Relaxed point defects in Ca4Tb3PrAl4Te16 (P1)

Each is one defect in a periodic cell, named by the atoms that it adds and removes. Nearby atoms may have rearranged, and its site needn't be the most stable one. Unless it was free, the lattice is the bulk crystal's, which may come from another functional.

Al in place of one Te atom (Al9Ca8Pr2Tb6Te31, charge +1), loosely relaxed in r2SCAN+rVV10:
56
Lattice="0.0499 8.9465 7.1657 -0.0376 -8.9561 7.1589 15.3975 0.0003 -0.0193" pbc="T T T"
Te 13.971 -2.163 1.731
Te 10.252 0.158 1.766
Te 6.624 2.251 1.802
Te 6.391 -2.216 1.882
Te 2.45 0.343 1.885
Al 1.246 2.446 2.849
Ca 3.651 -2.158 3.454
Tb 7.742 -4.464 3.568
Tb 7.789 -0.002 3.571
Ca 11.741 2.239 3.672
Al 13.946 -2.176 4.291
Te 1.067 -2.19 5.16
Te 12.703 -4.316 5.26
Te 5.22 -0.133 5.336
Te 8.997 2.259 5.295
Te 5.162 -4.269 5.353
Te 8.804 -2.242 5.412
Te 12.759 -0.156 5.417
Te 1.287 2.361 5.431
Te 5.235 4.677 5.384
Te 12.921 4.454 5.543
Te 1.273 6.67 5.634
Al 6.461 6.761 6.449
Tb 15.378 -4.58 6.482
Al 6.379 -2.215 6.457
Ca 15.368 -0.023 7.042
Ca 15.203 -8.892 7.15
Pr 3.976 2.244 7.06
Pr 3.917 -6.565 7.211
Ca 11.385 -2.259 7.204
Ca 11.458 6.7 7.151
Tb 15.367 4.539 7.287
Al 9.039 -6.703 7.896
Al 9.036 2.239 7.906
Te 14.21 -6.222 8.932
Te 2.205 -4.309 8.878
Te 2.547 0.051 8.858
Te 10.153 0.092 8.918
Te 10.204 -4.598 8.961
Te 14.325 2.191 8.98
Te 6.581 2.263 8.967
Te 2.582 4.29 9.016
Te 10.258 4.292 8.953
Al 14.769 -3.315 9.07
Te 6.307 -2.223 9.065
Al 1.354 2.14 9.907
Tb 7.712 -4.44 10.74
Ca 3.615 -2.146 10.813
Tb 7.701 0.006 10.754
Ca 11.773 2.087 10.777
Al 14.282 -2.546 11.507
Te 12.922 -0.388 12.278
Te 8.825 -2.224 12.528
Te 1.506 2.015 12.5
Te 9.05 2.232 12.457
Te 5.214 -0.07 12.622

Al in place of one Te atom (Al9Ca8Pr2Tb6Te31, charge +3), relaxed in r2SCAN+rVV10:
56
Lattice="0.0499 8.9465 7.1657 -0.0376 -8.9561 7.1589 15.3975 0.0003 -0.0193" pbc="T T T"
Ca 15.381 -0.051 0.057
Te 10.239 0.093 1.796
Te 6.323 -2.275 1.878
Te 2.572 0.173 1.851
Te 6.652 2.201 1.878
Al 1.348 2.303 2.75
Ca 3.618 -2.267 3.502
Tb 7.767 -0.093 3.598
Ca 11.856 2.132 3.609
Tb 7.847 4.425 3.614
Al 14.068 -2.251 4.334
Te 12.815 4.727 5.212
Te 8.795 -2.377 5.343
Te 1.115 -2.3 5.332
Te 9.152 2.137 5.294
Te 5.26 4.569 5.343
Te 5.119 -4.338 5.371
Te 5.216 -0.204 5.368
Te 12.807 -0.24 5.439
Te 1.411 2.411 5.353
Te 8.9 6.634 5.432
Te 12.941 -4.313 5.537
Al 6.394 -2.293 6.447
Al 6.466 6.62 6.453
Tb 0.219 -4.731 6.841
Ca 0.088 0.096 6.91
Tb 15.359 4.6 6.937
Pr 4.106 -6.811 7.127
Pr 4.052 2.212 7.116
Ca 11.262 -2.318 7.181
Ca 11.462 6.734 7.221
Al 9.045 -6.759 7.94
Al 9.196 2.284 7.867
Te 2.54 -4.586 8.812
Te 14.305 -6.521 8.883
Te 2.53 0.041 8.859
Te 6.753 2.038 8.885
Te 2.382 4.282 8.914
Te 14.085 6.589 8.892
Te 10.269 -4.689 8.966
Te 10.409 0.116 9.037
Te 14.19 2.107 9.03
Te 10.186 4.411 8.952
Te 6.472 -2.302 9.053
Al 13.051 -0.25 9.798
Al 1.337 2.095 9.918
Ca 3.696 -2.309 10.637
Tb 7.638 4.39 10.706
Tb 7.756 -0.118 10.84
Ca 11.597 2.559 10.976
Al 13.934 -2.13 11.349
Te 0.984 -2.21 12.291
Te 5.209 -0.268 12.508
Te 12.769 0.06 12.543
Te 1.507 1.995 12.498
Te 8.909 2.198 12.501

Al in place of one Te atom (Al9Ca8Pr2Tb6Te31, charge +5), relaxed in r2SCAN+rVV10:
56
Lattice="0.0499 8.9465 7.1657 -0.0376 -8.9561 7.1589 15.3975 0.0003 -0.0193" pbc="T T T"
Te 13.961 -2.128 1.792
Te 6.578 2.268 1.842
Te 6.406 -2.287 1.946
Te 10.208 0.147 1.921
Te 2.607 0.366 2.018
Al 1.547 2.535 2.976
Ca 3.712 -2.183 3.478
Tb 7.628 0.008 3.634
Tb 7.731 4.491 3.608
Tb 7.616 -4.505 3.719
Ca 11.659 2.207 3.788
Al 14.15 -2.312 4.374
Te 12.966 -4.439 5.329
Te 1.2 -2.33 5.258
Te 8.955 2.214 5.346
Te 8.996 -6.744 5.41
Te 5.105 -4.219 5.448
Te 8.707 -2.211 5.419
Te 8.931 6.653 5.442
Te 1.154 -6.812 5.542
Te 12.888 -0.167 5.52
Te 5.104 -0.094 5.451
Te 5.266 4.619 5.457
Te 1.46 2.472 5.557
Te 12.65 4.585 5.609
Al 6.322 -2.144 6.546
Al 6.523 6.648 6.538
Ca 0.447 -0.014 7.025
Pr 4.002 -6.66 7.09
Tb 0.067 -4.404 7.071
Ca 11.21 -2.614 7.066
Tb 15.32 4.58 7.192
Pr 4.09 2.339 7.293
Ca 0.316 8.753 7.317
Ca 11.276 6.694 7.47
Al 9.026 2.284 7.903
Al 9.008 -6.727 8.02
Al 12.81 0.154 8.148
Te 13.928 -2.14 8.785
Te 2.612 -4.418 8.862
Te 10.298 0.092 8.903
Te 14.217 2.199 9.026
Te 10.146 4.331 9.037
Te 10.225 -4.669 9.078
Te 6.407 -2.178 9.146
Te 2.677 0.145 9.123
Te 6.686 2.107 9.094
Te 2.326 4.323 9.127
Te 14.37 -5.979 9.48
Al 1.351 2.106 10.117
Ca 11.597 2.368 10.847
Ca 3.681 -2.267 10.85
Al 14.293 -3.636 10.965
Tb 7.675 -0.062 10.991
Te 0.822 -2.386 12.271
Te 5.213 -0.216 12.699

Al in place of one Te atom (Al9Ca8Pr2Tb6Te31, charge -1, atomic moments summing to 0.7 μB), relaxed in r2SCAN+rVV10:
56
Lattice="0.0499 8.9465 7.1657 -0.0376 -8.9561 7.1589 15.3975 0.0003 -0.0193" pbc="T T T"
Te 10.222 0.195 1.719
Te 6.4 -2.214 1.786
Te 2.562 0.177 1.85
Al 1.308 2.275 2.814
Ca 3.666 -2.27 3.484
Tb 7.757 -0.01 3.493
Ca 11.758 2.24 3.618
Tb 7.666 4.56 3.741
Al 14.058 -2.271 4.325
Te 1.119 -2.275 5.327
Te 5.245 -0.222 5.318
Te 12.773 -0.218 5.301
Te 9.025 2.226 5.275
Te 1.293 -6.657 5.422
Te 12.865 -4.382 5.378
Te 5.211 -4.336 5.352
Te 8.839 -2.233 5.356
Te 1.26 2.25 5.411
Al 5.172 4.431 5.447
Te 12.905 4.594 5.371
Te 1.166 6.649 5.359
Al 6.473 6.551 6.247
Al 6.438 -2.277 6.44
Pr 3.955 -6.742 7.092
Tb 15.359 -4.431 7.145
Ca 15.302 -0.024 7.124
Pr 3.925 2.074 7.056
Tb 15.387 4.499 7.149
Ca 15.429 8.937 7.141
Ca 11.409 -2.278 7.232
Ca 11.487 6.724 7.209
Al 8.965 -6.653 7.895
Al 9.04 2.241 7.877
Te 14.264 -6.659 8.942
Te 14.054 -2.285 8.894
Te 10.203 0.146 8.916
Te 6.586 2.289 8.91
Te 2.574 4.305 8.912
Te 10.261 4.318 8.917
Te 14.127 6.679 8.897
Te 6.543 -6.65 8.994
Te 2.525 -4.587 8.958
Te 10.116 -4.586 8.991
Te 2.463 0.099 9.05
Te 14.284 2.298 8.961
Te 6.347 -2.222 9.05
Al 1.296 2.256 9.984
Tb 7.738 0.043 10.722
Tb 7.77 4.528 10.669
Ca 3.688 -2.22 10.769
Ca 11.758 2.199 10.799
Al 14.082 -2.261 11.487
Te 9.018 2.291 12.439
Te 8.945 -2.125 12.465
Te 12.869 -0.177 12.481
Te 5.262 -0.122 12.531

Al in place of one Te atom (Al9Ca8Pr2Tb6Te31, charge -3), loosely relaxed in r2SCAN+rVV10:
56
Lattice="0.0499 8.9465 7.1657 -0.0376 -8.9561 7.1589 15.3975 0.0003 -0.0193" pbc="T T T"
Te 10.22 0.136 1.734
Te 2.536 0.189 1.853
Al 1.323 2.31 2.837
Tb 7.687 -0.093 3.467
Ca 3.738 -2.206 3.553
Ca 11.718 2.202 3.617
Tb 7.554 4.449 3.787
Al 14.064 -2.287 4.311
Al 4.836 4.47 4.843
Te 1.122 -2.295 5.319
Te 8.892 -2.265 5.292
Te 12.815 -0.23 5.321
Te 5.243 -0.112 5.35
Te 9.023 2.122 5.286
Te 12.907 4.583 5.345
Te 1.268 -6.663 5.393
Te 12.876 -4.405 5.365
Te 5.229 -4.313 5.395
Te 1.352 2.262 5.429
Te 8.848 6.646 5.429
Al 6.133 6.175 6.165
Al 6.48 -2.186 6.418
Pr 4.196 2.54 6.943
Pr 3.938 -6.729 7.08
Ca 15.397 0.003 7.118
Tb 15.423 4.507 7.095
Tb 15.376 -4.443 7.157
Ca 11.395 -2.318 7.234
Ca 11.42 6.676 7.187
Al 8.988 -6.711 7.871
Al 9.03 2.149 7.891
Te 6.562 -6.732 8.929
Te 14.068 -2.253 8.875
Te 2.632 0.315 8.867
Te 14.297 2.308 8.929
Te 10.237 4.257 8.902
Te 2.537 4.444 8.934
Te 14.091 6.662 8.874
Te 14.263 -6.649 8.962
Te 2.525 -4.558 8.955
Te 10.11 -4.639 8.985
Te 6.343 -2.312 9.028
Te 10.191 0.058 8.964
Te 6.625 2.147 9.013
Te 6.415 6.635 8.983
Al 1.339 2.312 9.93
Ca 3.681 -1.982 10.683
Tb 7.731 4.494 10.685
Tb 7.711 -0.155 10.832
Ca 11.742 2.177 10.764
Al 14.048 -2.239 11.474
Te 9.028 2.213 12.422
Te 1.096 -2.268 12.458
Te 12.808 -0.183 12.495
Te 5.274 -0.145 12.645
Ca 15.372 -0.014 14.295

Al in place of one Te atom (Al9Ca8Pr2Tb6Te31, charge +2, atomic moments summing to 0.4 μB), relaxed in r2SCAN+rVV10:
56
Lattice="0.0499 8.9465 7.1657 -0.0376 -8.9561 7.1589 15.3975 0.0003 -0.0193" pbc="T T T"
Te 13.978 -2.177 1.75
Te 10.239 0.162 1.758
Te 6.353 -2.215 1.881
Te 2.481 0.308 1.86
Al 1.288 2.387 2.836
Ca 3.631 -2.175 3.487
Tb 7.765 0.004 3.548
Ca 11.702 2.206 3.691
Al 13.95 -2.199 4.32
Te 12.719 -4.316 5.349
Te 1.051 -2.201 5.251
Te 5.206 -0.132 5.324
Te 8.977 2.253 5.295
Te 5.143 -4.272 5.36
Te 8.77 -2.238 5.376
Te 12.751 -0.178 5.434
Te 1.334 2.426 5.406
Te 5.217 4.691 5.358
Te 12.925 4.49 5.489
Te 1.254 6.673 5.54
Al 6.362 -2.209 6.45
Tb 0.026 -4.656 6.508
Al 6.456 6.747 6.454
Ca 15.384 0.116 6.975
Pr 4.02 2.251 7.056
Ca 15.241 -8.932 7.151
Pr 3.984 -6.633 7.155
Ca 11.258 -2.238 7.191
Ca 11.439 6.703 7.175
Tb 15.375 4.549 7.283
Al 9.044 -6.688 7.889
Al 9.035 2.246 7.901
Te 2.529 0.064 8.825
Te 14.221 -6.291 8.941
Te 2.221 -4.342 8.868
Te 10.174 0.122 8.933
Te 10.24 4.316 8.943
Te 6.589 -6.676 8.956
Te 10.223 -4.604 8.977
Te 14.311 2.225 8.981
Te 6.585 2.251 8.97
Te 2.584 4.307 8.992
Te 6.334 -2.215 9.054
Al 14.878 -3.561 9.293
Al 1.357 2.156 9.877
Tb 7.722 -4.427 10.749
Tb 7.726 0.008 10.749
Tb 7.764 4.484 10.72
Ca 3.653 -2.12 10.76
Ca 11.747 2.158 10.772
Al 14.213 -2.439 11.575
Te 12.894 -0.322 12.315
Te 8.82 -2.214 12.54
Te 1.508 1.986 12.471
Te 9.037 2.248 12.453
Te 5.221 -0.083 12.596

Al in place of one Te atom (Al9Ca8Pr2Tb6Te31, charge +4, atomic moments summing to 0.5 μB), relaxed in r2SCAN+rVV10:
56
Lattice="0.0499 8.9465 7.1657 -0.0376 -8.9561 7.1589 15.3975 0.0003 -0.0193" pbc="T T T"
Te 14.019 -2.117 1.707
Te 10.227 0.137 1.901
Te 6.588 2.251 1.862
Te 6.411 -2.283 1.96
Te 2.6 0.357 2.02
Al 1.525 2.527 2.97
Ca 3.725 -2.162 3.53
Tb 7.669 -0.003 3.634
Tb 7.738 4.472 3.641
Tb 7.645 -4.503 3.719
Ca 11.668 2.183 3.806
Al 14.156 -2.336 4.299
Te 12.979 -4.466 5.292
Te 1.188 -2.274 5.274
Te 9.018 -6.748 5.408
Te 8.737 -2.219 5.427
Te 12.876 -0.247 5.424
Te 8.955 2.195 5.386
Te 5.244 4.638 5.446
Te 5.135 -4.235 5.454
Te 5.159 -0.106 5.465
Te 8.911 6.655 5.464
Te 1.191 -6.719 5.577
Te 1.434 2.403 5.551
Te 12.666 4.576 5.594
Al 6.497 6.657 6.548
Al 6.355 -2.17 6.558
Pr 3.996 -6.651 7.118
Tb 0.032 -4.319 7.106
Ca 11.255 -2.629 7.065
Ca 0.35 -0.003 7.113
Tb 15.331 4.51 7.228
Ca 0.406 8.711 7.202
Pr 4.077 2.322 7.257
Ca 11.289 6.643 7.476
Al 9.009 -6.735 8.017
Al 12.641 0.331 8.042
Al 8.969 2.187 7.961
Te 13.854 -2.04 8.809
Te 2.61 -4.415 8.882
Te 10.118 -0.024 8.99
Te 10.141 4.266 9.017
Te 2.463 4.43 9.045
Te 10.22 -4.679 9.086
Te 6.611 2.142 9.138
Te 14.319 2.21 9.108
Te 6.397 -2.215 9.156
Te 2.665 0.226 9.157
Te 14.36 -5.98 9.462
Al 1.422 2.276 10.139
Ca 3.677 -2.222 10.823
Ca 11.623 2.303 10.799
Al 14.274 -3.62 10.916
Tb 7.661 -0.061 10.982
Te 0.852 -2.479 12.244
Te 5.187 -0.207 12.714

Al in place of one Te atom (Al9Ca8Pr2Tb6Te31, charge -2, atomic moments summing to 0.4 μB), relaxed in r2SCAN+rVV10:
56
Lattice="0.0499 8.9465 7.1657 -0.0376 -8.9561 7.1589 15.3975 0.0003 -0.0193" pbc="T T T"
Te 10.224 0.203 1.716
Te 6.416 -2.221 1.827
Te 6.577 2.288 1.83
Te 2.559 0.185 1.852
Al 1.302 2.284 2.816
Ca 3.697 -2.265 3.482
Tb 7.749 -0.02 3.493
Ca 11.728 2.25 3.62
Tb 7.535 4.547 3.809
Al 14.056 -2.264 4.331
Te 1.122 -2.284 5.323
Te 8.895 -2.23 5.318
Te 5.24 -0.211 5.31
Te 12.786 -0.21 5.32
Te 9.012 2.219 5.281
Al 5.052 4.523 5.348
Te 1.177 6.652 5.344
Te 1.288 -6.659 5.416
Te 12.857 -4.379 5.377
Te 5.228 -4.328 5.353
Te 1.268 2.246 5.41
Te 12.912 4.594 5.377
Al 6.455 6.454 6.248
Al 6.489 -2.253 6.413
Pr 4.017 2.167 6.989
Pr 3.964 -6.725 7.091
Tb 15.355 -4.438 7.143
Ca 15.338 -0.021 7.136
Tb 15.408 4.499 7.145
Ca 15.438 8.933 7.141
Ca 11.467 6.721 7.212
Ca 11.396 -2.289 7.256
Al 8.965 -6.637 7.898
Al 9.03 2.213 7.883
Te 14.252 -6.665 8.943
Te 2.501 -4.577 8.947
Te 14.06 -2.282 8.896
Te 10.193 0.123 8.941
Te 6.599 2.263 8.95
Te 2.579 4.325 8.91
Te 10.261 4.298 8.911
Te 14.12 6.676 8.898
Te 10.078 -4.573 9.022
Te 6.358 -2.254 9.017
Te 2.518 0.155 9.012
Te 14.289 2.302 8.964
Al 1.315 2.266 9.971
Ca 3.735 -2.186 10.725
Tb 7.772 4.532 10.674
Tb 7.702 -0.021 10.755
Ca 11.74 2.192 10.797
Al 14.09 -2.262 11.492
Te 9.01 2.268 12.443
Te 8.939 -2.159 12.477
Te 12.871 -0.179 12.486
Te 5.262 -0.137 12.594

Tb in place of one Ca atom (Al16Ca15Pr4Tb13Te64, charge +1), relaxed in r2SCAN+rVV10:
112
Lattice="-0.056 -8.9416 -14.3281 -0.0315 -8.9609 14.3213 -15.3537 8.951 0.0227" pbc="T T T"
Ca -11.775 -2.227 -10.755
Ca -3.712 -6.742 -10.675
Tb -7.675 -4.457 -10.743
Te -2.634 -9.125 -9.003
Te -6.439 -6.715 -9.017
Te -14.299 -2.28 -8.966
Te -2.567 -4.376 -8.949
Te -10.212 -4.31 -8.937
Te -6.574 -2.241 -8.923
Te -10.194 -0.148 -8.946
Te -14.087 2.272 -8.917
Al -8.988 -2.236 -7.873
Ca -0.097 -8.965 -7.175
Pr -11.485 -6.711 -7.22
Tb -0.089 -4.446 -7.179
Ca -3.971 -2.247 -7.093
Al -6.406 -6.71 -6.409
Te -1.385 -11.228 -5.422
Te -5.237 -8.815 -5.394
Te -1.152 -6.66 -5.358
Te -12.92 -4.594 -5.353
Te -5.201 -4.629 -5.375
Te -8.856 -6.709 -5.346
Te -9.05 -2.23 -5.271
Te -12.838 0.188 -5.319
Al -14.157 -6.699 -4.348
Al -14.096 2.278 -4.349
Tb -7.681 -8.964 -3.586
Tb -7.664 -4.467 -3.594
Ca -11.78 -2.209 -3.612
Tb -7.648 -0.013 -3.583
Ca -3.673 -6.76 -3.526
Al -1.403 -11.214 -2.834
Al -1.339 -2.28 -2.824
Te -6.419 -6.715 -1.861
Te -6.374 2.228 -1.855
Te -2.613 -13.328 -1.79
Te -6.609 -11.198 -1.767
Te -10.225 -9.109 -1.777
Te -2.63 -9.145 -1.826
Te -2.561 -4.358 -1.775
Te -10.208 -4.304 -1.785
Te -14.302 -2.296 -1.814
Te -6.564 -2.25 -1.767
Te -10.181 -0.16 -1.776
Te -2.537 -0.168 -1.791
Te -10.163 4.64 -1.774
Te -14.243 6.708 -1.757
Te -14.147 -6.727 -1.721
Te -14.069 2.286 -1.746
Al -9.018 -11.198 -0.709
Al -8.975 -2.239 -0.701
Pr -11.44 -6.7 -0.081
Pr -11.422 2.232 -0.057
Tb -0.132 -13.375 -0.034
Ca -0.088 -8.97 -0.018
Tb -0.071 -4.487 -0.008
Tb -0.056 -0.022 -0.018
Ca -4.013 -11.197 0.064
Ca -3.993 -2.259 0.086
Al -6.406 -6.719 0.746
Al -6.362 2.242 0.753
Te -1.378 -11.244 1.748
Te -1.3 -2.232 1.724
Te -1.199 -15.663 1.766
Te -5.248 -13.582 1.78
Te -12.93 -8.802 1.788
Te -5.238 -8.819 1.768
Te -8.856 -6.711 1.818
Te -1.146 -6.663 1.818
Te -12.906 -4.596 1.775
Te -5.207 -4.639 1.792
Te -5.193 0.135 1.773
Te -12.832 0.18 1.844
Te -8.806 2.242 1.82
Te -12.852 4.377 1.783
Te -9.09 -11.185 1.892
Te -9.049 -2.241 1.899
Al -14.135 -6.683 2.816
Al -14.081 2.27 2.825
Tb -7.68 -8.972 3.582
Tb -7.667 -4.469 3.592
Ca -11.781 -2.218 3.567
Tb -7.645 -0.018 3.585
Ca -3.678 -6.769 3.651
Al -1.389 -11.223 4.342
Al -1.328 -2.243 4.347
Te -2.627 -9.155 5.339
Te -6.42 -6.727 5.31
Te -2.545 -4.358 5.342
Te -10.206 -4.314 5.383
Te -14.297 -2.298 5.362
Te -6.561 -2.251 5.398
Te -10.178 -0.16 5.389
Te -14.068 2.278 5.421
Al -8.973 -2.247 6.452
Ca -0.078 -8.969 7.135
Pr -11.469 -6.717 7.101
Tb -0.079 -4.454 7.147
Ca -3.955 -2.249 7.22
Al -6.393 -6.721 7.918
Te -1.361 -11.221 8.921
Te -5.22 -8.826 8.944
Te -12.896 -4.575 8.946
Te -5.2 -4.629 8.938
Te -8.842 -6.716 8.977
Te -1.15 -6.679 8.965
Te -12.83 0.165 9.017
Te -9.024 -2.243 9.055
Tb -7.654 -4.474 10.744
Ca -11.738 -2.228 10.711
Ca -3.68 -6.733 10.784

Ca in place of one Pr atom (Al16Ca17Pr3Tb12Te64, charge -1), relaxed in r2SCAN+rVV10:
112
Lattice="-0.056 -8.9416 -14.3281 -0.0315 -8.9609 14.3213 -15.3537 8.951 0.0227" pbc="T T T"
Ca -3.662 -6.744 -10.67
Tb -7.673 -4.455 -10.742
Ca -11.776 -2.181 -10.749
Te -2.629 -9.141 -8.983
Te -6.421 -6.711 -9.017
Te -14.308 -2.292 -8.973
Te -2.552 -4.37 -8.935
Te -10.206 -4.299 -8.94
Te -6.57 -2.242 -8.926
Te -10.195 -0.127 -8.933
Te -14.034 2.284 -8.881
Al -8.997 -2.198 -7.886
Pr -11.491 -6.701 -7.232
Ca -15.399 0.01 -7.15
Ca -3.956 -2.247 -7.1
Al -6.411 -6.706 -6.407
Te -1.384 -11.217 -5.42
Te -5.242 -8.812 -5.392
Te -12.906 -4.564 -5.377
Te -5.208 -4.626 -5.374
Te -8.86 -6.701 -5.345
Te -1.129 -6.655 -5.342
Te -9.043 -2.232 -5.275
Te -12.803 0.194 -5.339
Al -14.039 2.272 -4.369
Al -14.136 -6.668 -4.346
Tb -7.695 -8.966 -3.583
Tb -7.672 -4.454 -3.58
Ca -11.795 -2.166 -3.621
Tb -7.656 0.007 -3.603
Ca -3.656 -6.753 -3.532
Al -1.395 -11.219 -2.831
Al -1.349 -2.263 -2.834
Te -6.415 -6.716 -1.863
Te -6.375 2.235 -1.854
Te -2.611 -13.327 -1.788
Te -6.606 -11.203 -1.779
Te -10.231 -9.11 -1.782
Te -2.632 -9.147 -1.829
Te -2.562 -4.371 -1.786
Te -10.214 -4.299 -1.786
Te -14.305 -2.294 -1.803
Te -6.562 -2.233 -1.775
Te -2.59 -0.196 -1.825
Te -10.172 -0.145 -1.766
Te -10.155 4.638 -1.771
Te -14.26 6.674 -1.798
Te -14.123 -6.669 -1.746
Te -14.077 2.287 -1.746
Al -9.016 -11.193 -0.717
Al -8.973 -2.237 -0.713
Pr -11.49 -6.707 -0.051
Pr -11.448 2.243 -0.065
Tb -0.13 -13.397 -0.009
Ca -0.081 -8.962 -0.026
Tb -0.075 -4.446 -0.023
Ca -0.048 -0.012 -0.009
Ca -4.008 -11.195 0.067
Ca -3.962 -2.253 0.071
Al -6.406 -6.711 0.75
Al -6.357 2.24 0.755
Te -1.376 -11.219 1.744
Te -1.33 -2.278 1.748
Te -1.189 -15.616 1.805
Te -5.24 -13.585 1.786
Te -12.888 -8.76 1.844
Te -5.251 -8.82 1.774
Te -8.853 -6.706 1.806
Te -1.141 -6.663 1.803
Te -12.912 -4.572 1.789
Te -5.217 -4.628 1.792
Te -5.184 0.139 1.779
Te -12.825 0.185 1.85
Te -8.805 2.246 1.818
Te -12.85 4.383 1.791
Te -9.081 -11.189 1.887
Te -9.04 -2.229 1.891
Al -14.085 2.278 2.82
Al -14.143 -6.673 2.87
Tb -7.714 -8.961 3.607
Ca -3.674 -6.761 3.632
Tb -7.693 -4.469 3.605
Ca -11.767 -2.233 3.577
Tb -7.638 -0.014 3.583
Al -1.387 -11.226 4.338
Al -1.344 -2.268 4.339
Te -2.624 -9.147 5.328
Te -6.409 -6.719 5.311
Te -2.558 -4.382 5.372
Te -10.211 -4.331 5.382
Te -14.296 -2.283 5.355
Te -6.56 -2.245 5.398
Te -10.167 -0.157 5.392
Te -14.075 2.275 5.421
Al -8.988 -2.28 6.438
Ca -0.083 -8.979 7.147
Ca -11.436 -6.709 7.111
Tb -0.079 -4.444 7.148
Tb -15.411 -4.48 7.174
Ca -3.953 -2.254 7.226
Al -6.419 -6.718 7.926
Te -1.368 -11.239 8.902
Te -5.226 -8.823 8.93
Te -12.862 -4.585 8.93
Te -5.191 -4.638 8.948
Te -8.857 -6.714 8.971
Te -1.136 -6.669 8.967
Te -9.033 -2.238 9.05
Te -12.82 0.183 9.011
Tb -7.667 -4.489 10.72
Ca -11.783 -2.256 10.704
Ca -3.66 -6.766 10.801
